Relaxed structures: Fm-3m LiCl(100) on I-43d Bi4Si3O12(100)

8 cells of LiCl(100) on 1 of Bi4Si3O12(100), with [010] along [001]; the film is strained by +0.7% and +0.7% in the plane and −0.3% along its normal. The learned potential PET-MAD placed the film on the substrate, for up to three pairs of terminations. DFT then relaxed up to 6 Å on each side of the interface, with the rest of the substrate held and the rest of the film rigid, and the same atoms of each slab alone.

The interface (32 Bi, 64 Cl, 64 Li, 96 O and 24 Si atoms), relaxed in r2SCAN+rVV10:
280
Lattice="10.2388 0 0 0 10.2388 0 0 0 56" pbc="T T F"
O 5.059 0.026 7.611
O 3.492 2.33 7.57
Si 4.612 1.431 8.272
O 4.052 5.006 8.718
O 1.182 4.825 8.835
Bi 3.845 8.925 8.838
O 5.817 2.278 9.026
Bi 1.823 2.095 9.084
O 9.797 1.547 9.47
Si 2.65 5.071 9.515
O 5.632 8.186 9.478
O 3.74 0.775 9.58
O 8.189 3.725 9.831
Bi 5.773 4.239 9.826
Bi 9.572 5.408 10.208
O 7.503 6.41 10.156
O 2.654 6.431 10.385
Si 9.009 2.445 10.507
O 2.712 3.661 10.47
Si 6.514 7.585 10.683
O 3.141 9.016 11.094
O 1.729 1.225 11.267
O 7.296 8.872 11.373
Bi 5.981 0.85 11.517
O 8.119 1.488 11.5
O 10.002 3.43 11.488
Bi 9.396 9.433 11.577
O 5.53 6.952 11.85
Si 2.539 0.011 11.978
O 5.628 3.016 11.954
O 9.674 7.285 12.013
Bi 3.343 6.974 12.312
Bi 1.866 3.362 12.483
O 1.183 5.471 12.615
O 3.84 4.78 12.744
O 3.794 0.629 12.846
O 1.363 9.545 12.9
Si 5.085 3.884 13.247
Si 0.015 6.396 13.25
O 6.462 0.614 13.629
O 8.897 9.624 13.629
O 6.337 4.734 13.858
O 9.021 5.505 13.858
Bi 8.508 3.389 14.073
Bi 6.85 6.85 14.073
Si 7.679 0 14.523
O 4.505 2.945 14.461
O 0.614 7.294 14.461
O 0.386 3.174 14.585
O 4.734 7.065 14.585
Bi 4.29 0.829 14.974
Bi 0.829 9.409 14.974
O 2.174 1.342 15.189
O 2.945 8.897 15.189
O 8.293 1.218 15.418
O 7.065 9.021 15.418
Si 1.28 2.56 15.803
Si 3.84 7.679 15.803
O 8.293 3.902 16.188
O 7.065 6.337 16.188
O 2.174 3.777 16.417
O 2.945 6.462 16.417
Bi 4.29 4.29 16.632
Bi 0.829 5.949 16.632
O 0.386 1.945 17.02
O 4.734 8.293 17.02
O 4.505 2.174 17.145
Si 7.679 5.119 17.083
O 0.614 8.065 17.145
Bi 8.508 1.73 17.533
Bi 6.85 8.508 17.533
O 6.337 0.386 17.748
O 9.021 9.853 17.748
O 6.462 4.505 17.977
O 8.897 5.734 17.977
Si 5.119 1.28 18.363
Si 0 8.959 18.363
O 3.777 4.505 18.748
O 1.342 5.734 18.748
O 3.902 0.386 18.977
O 1.218 9.853 18.977
Bi 1.73 1.73 19.192
Bi 3.389 8.508 19.192
O 5.734 2.174 19.58
Si 2.56 5.119 19.643
O 9.624 8.065 19.58
O 9.853 1.945 19.705
O 5.505 8.293 19.705
Bi 5.949 4.29 20.093
Bi 9.409 5.949 20.093
O 8.065 3.777 20.308
O 7.294 6.462 20.308
O 1.945 3.902 20.537
O 3.174 6.337 20.537
Si 8.959 2.56 20.922
Si 6.399 7.679 20.922
O 1.945 1.218 21.308
O 3.174 9.021 21.308
O 8.065 1.342 21.537
O 7.294 8.897 21.537
Bi 5.949 0.829 21.752
Bi 9.409 9.409 21.752
O 9.853 3.174 22.14
O 5.505 7.065 22.14
Si 2.56 0 22.202
O 5.734 2.945 22.265
O 9.624 7.294 22.265
Bi 1.73 3.389 22.653
Bi 3.389 6.85 22.653
O 3.902 4.734 22.868
O 1.218 5.505 22.868
O 3.77 0.618 23.116
O 1.319 9.659 23.059
Si 5.122 3.831 23.468
Si 0.031 6.432 23.508
O 8.796 9.55 23.837
O 6.437 0.675 23.876
O 6.326 4.734 24.104
O 9.004 5.553 24.091
Bi 6.825 6.827 24.287
Bi 8.633 3.451 24.373
Si 7.645 0.003 24.736
O 4.473 2.973 24.701
O 0.71 7.296 24.672
O 4.695 6.971 24.861
O 0.482 3.313 24.955
Bi 4.184 0.78 25.2
Bi 0.809 9.354 25.22
O 3.004 8.923 25.255
O 2.131 1.36 25.47
O 6.91 9.072 25.628
O 8.356 1.125 25.677
Si 3.781 7.708 26.033
Si 1.332 2.603 26.185
Bi 4.11 4.693 26.402
O 8.242 4.005 26.457
O 6.833 6.329 26.512
O 2.868 6.521 26.666
O 2.386 3.638 26.867
O 9.324 7.915 27.032
O 4.64 8.382 27.237
O 0.359 2.111 27.373
Si 7.267 4.966 27.357
Bi 6.816 8.39 27.628
O 1.301 9.33 27.574
Bi 8.57 1.795 27.74
O 5.938 4.18 27.848
Bi 0.005 6.03 27.855
Si 10.123 8.866 28.167
Cl 5.769 0.772 28.318
Li 2.998 8.997 28.417
O 8.99 9.992 28.538
O 8.249 5.489 28.568
O 0.174 7.647 29.246
Li 5.579 3.106 29.483
Cl 0.672 4.909 30.377
Cl 3.329 7.612 30.425
Cl 3.357 2.699 30.488
Li 8.156 5.293 30.519
Cl 8.263 2.484 30.609
Li 8.697 10.225 30.577
Li 0.988 2.455 30.716
Cl 7.706 8.007 30.706
Cl 0.8 0.073 30.826
Li 3.235 5.054 30.846
Cl 5.738 5.132 30.828
Li 1.014 7.917 30.872
Li 5.536 7.398 31.114
Li 3.315 2.482 33.037
Cl 8.287 0.036 33.241
Li 0.722 0.089 33.245
Cl 0.663 2.626 33.2
Li 8.276 2.561 33.158
Cl 3.147 5.178 33.234
Cl 8.341 5.183 33.154
Cl 0.622 7.663 33.193
Li 8.238 7.761 33.215
Cl 3.249 0.008 33.299
Cl 5.771 2.547 33.301
Li 5.77 4.994 33.281
Li 0.605 5.109 33.318
Li 3.172 7.778 33.343
Li 5.725 0.101 33.442
Cl 5.672 7.734 33.376
Cl 0.632 0.028 35.796
Li 3.191 0.028 35.796
Cl 5.751 0.028 35.796
Li 8.311 0.028 35.796
Li 0.632 2.588 35.796
Cl 3.191 2.588 35.796
Li 5.751 2.588 35.796
Cl 8.311 2.588 35.796
Cl 0.632 5.147 35.796
Li 3.191 5.147 35.796
Cl 5.751 5.147 35.796
Li 8.311 5.147 35.796
Li 0.632 7.707 35.796
Cl 3.191 7.707 35.796
Li 5.751 7.707 35.796
Cl 8.311 7.707 35.796
Li 0.632 0.028 38.33
Cl 3.191 0.028 38.33
Li 5.751 0.028 38.33
Cl 8.311 0.028 38.33
Cl 0.632 2.588 38.33
Li 3.191 2.588 38.33
Cl 5.751 2.588 38.33
Li 8.311 2.588 38.33
Li 0.632 5.147 38.33
Cl 3.191 5.147 38.33
Li 5.751 5.147 38.33
Cl 8.311 5.147 38.33
Cl 0.632 7.707 38.33
Li 3.191 7.707 38.33
Cl 5.751 7.707 38.33
Li 8.311 7.707 38.33
Cl 0.632 0.028 40.865
Li 3.191 0.028 40.865
Cl 5.751 0.028 40.865
Li 8.311 0.028 40.865
Li 0.632 2.588 40.865
Cl 3.191 2.588 40.865
Li 5.751 2.588 40.865
Cl 8.311 2.588 40.865
Cl 0.632 5.147 40.865
Li 3.191 5.147 40.865
Cl 5.751 5.147 40.865
Li 8.311 5.147 40.865
Li 0.632 7.707 40.865
Cl 3.191 7.707 40.865
Li 5.751 7.707 40.865
Cl 8.311 7.707 40.865
Li 0.632 0.028 43.399
Cl 3.191 0.028 43.399
Li 5.751 0.028 43.399
Cl 8.311 0.028 43.399
Cl 0.632 2.588 43.399
Li 3.191 2.588 43.399
Cl 5.751 2.588 43.399
Li 8.311 2.588 43.399
Li 0.632 5.147 43.399
Cl 3.191 5.147 43.399
Li 5.751 5.147 43.399
Cl 8.311 5.147 43.399
Cl 0.632 7.707 43.399
Li 3.191 7.707 43.399
Cl 5.751 7.707 43.399
Li 8.311 7.707 43.399
Cl 0.631 0.026 45.906
Cl 5.751 0.026 45.906
Cl 3.191 2.586 45.906
Cl 8.31 2.586 45.906
Cl 0.631 5.146 45.906
Cl 5.751 5.146 45.906
Cl 3.191 7.705 45.906
Cl 8.31 7.705 45.906
Li 3.202 0.035 45.971
Li 8.321 0.035 45.971
Li 0.642 2.594 45.971
Li 5.761 2.594 45.971
Li 3.202 5.154 45.971
Li 8.321 5.154 45.971
Li 0.642 7.714 45.971
Li 5.761 7.714 45.971
Li 0.635 0.032 48.327
Li 5.754 0.032 48.327
Li 3.195 2.592 48.327
Li 8.314 2.592 48.327
Li 0.635 5.152 48.327
Li 5.754 5.152 48.327
Li 3.195 7.711 48.327
Li 8.314 7.711 48.327
Cl 3.194 0.028 48.501
Cl 8.314 0.028 48.501
Cl 0.635 2.587 48.501
Cl 5.754 2.587 48.501
Cl 3.194 5.147 48.501
Cl 8.314 5.147 48.501
Cl 0.635 7.707 48.501
Cl 5.754 7.707 48.501

The strained slab of Fm-3m LiCl(100) alone (64 Cl and 64 Li atoms), relaxed in r2SCAN+rVV10:
128
Lattice="10.2388 0 0 0 10.2388 0 0 0 32" pbc="T T F"
Cl 0.628 0.017 7.099
Cl 5.754 0.016 7.099
Cl 3.193 2.568 7.099
Cl 8.312 2.58 7.1
Cl 0.638 5.134 7.099
Cl 5.746 5.137 7.099
Cl 3.188 7.699 7.099
Cl 8.315 7.69 7.101
Li 3.196 0.014 7.284
Li 8.34 0.019 7.285
Li 0.637 2.575 7.286
Li 5.745 2.572 7.281
Li 3.2 5.138 7.285
Li 8.322 5.133 7.282
Li 0.645 7.691 7.283
Li 5.758 7.706 7.283
Li 0.633 0.019 9.623
Li 5.756 0.023 9.612
Li 3.188 2.582 9.616
Li 8.308 2.58 9.615
Li 0.635 5.14 9.618
Li 5.753 5.141 9.611
Li 3.2 7.705 9.619
Li 8.317 7.695 9.61
Cl 3.192 0.015 9.689
Cl 8.313 0.015 9.691
Cl 0.632 2.575 9.692
Cl 5.752 2.575 9.69
Cl 3.192 5.135 9.691
Cl 8.313 5.136 9.69
Cl 0.632 7.696 9.69
Cl 5.748 7.696 9.69
Cl 0.632 0.016 12.197
Li 3.192 0.016 12.197
Cl 5.751 0.016 12.197
Li 8.311 0.016 12.197
Li 0.632 2.576 12.197
Cl 3.192 2.576 12.197
Li 5.751 2.576 12.197
Cl 8.311 2.576 12.197
Cl 0.632 5.136 12.197
Li 3.192 5.136 12.197
Cl 5.751 5.136 12.197
Li 8.311 5.136 12.197
Li 0.632 7.695 12.197
Cl 3.192 7.695 12.197
Li 5.751 7.695 12.197
Cl 8.311 7.695 12.197
Li 0.632 0.016 14.731
Cl 3.192 0.016 14.731
Li 5.751 0.016 14.731
Cl 8.311 0.016 14.731
Cl 0.632 2.576 14.731
Li 3.192 2.576 14.731
Cl 5.751 2.576 14.731
Li 8.311 2.576 14.731
Li 0.632 5.136 14.731
Cl 3.192 5.136 14.731
Li 5.751 5.136 14.731
Cl 8.311 5.136 14.731
Cl 0.632 7.695 14.731
Li 3.192 7.695 14.731
Cl 5.751 7.695 14.731
Li 8.311 7.695 14.731
Cl 0.632 0.016 17.265
Li 3.192 0.016 17.265
Cl 5.751 0.016 17.265
Li 8.311 0.016 17.265
Li 0.632 2.576 17.265
Cl 3.192 2.576 17.265
Li 5.751 2.576 17.265
Cl 8.311 2.576 17.265
Cl 0.632 5.136 17.265
Li 3.192 5.136 17.265
Cl 5.751 5.136 17.265
Li 8.311 5.136 17.265
Li 0.632 7.695 17.265
Cl 3.192 7.695 17.265
Li 5.751 7.695 17.265
Cl 8.311 7.695 17.265
Li 0.632 0.016 19.8
Cl 3.192 0.016 19.8
Li 5.751 0.016 19.8
Cl 8.311 0.016 19.8
Cl 0.632 2.576 19.8
Li 3.192 2.576 19.8
Cl 5.751 2.576 19.8
Li 8.311 2.576 19.8
Li 0.632 5.136 19.8
Cl 3.192 5.136 19.8
Li 5.751 5.136 19.8
Cl 8.311 5.136 19.8
Cl 0.632 7.695 19.8
Li 3.192 7.695 19.8
Cl 5.751 7.695 19.8
Li 8.311 7.695 19.8
Cl 0.631 0.015 22.306
Cl 5.751 0.015 22.306
Cl 3.191 2.574 22.306
Cl 8.31 2.574 22.306
Cl 0.631 5.134 22.306
Cl 5.751 5.134 22.306
Cl 3.191 7.694 22.306
Cl 8.31 7.694 22.306
Li 3.202 0.023 22.372
Li 8.321 0.023 22.372
Li 0.642 2.583 22.372
Li 5.762 2.583 22.372
Li 3.202 5.142 22.372
Li 8.321 5.142 22.372
Li 0.642 7.702 22.372
Li 5.762 7.702 22.372
Li 0.635 0.021 24.727
Li 5.754 0.021 24.727
Li 3.195 2.58 24.727
Li 8.314 2.58 24.727
Li 0.635 5.14 24.727
Li 5.754 5.14 24.727
Li 3.195 7.7 24.727
Li 8.314 7.7 24.727
Cl 3.195 0.016 24.901
Cl 8.314 0.016 24.901
Cl 0.635 2.575 24.901
Cl 5.754 2.575 24.901
Cl 3.195 5.135 24.901
Cl 8.314 5.135 24.901
Cl 0.635 7.695 24.901
Cl 5.754 7.695 24.901
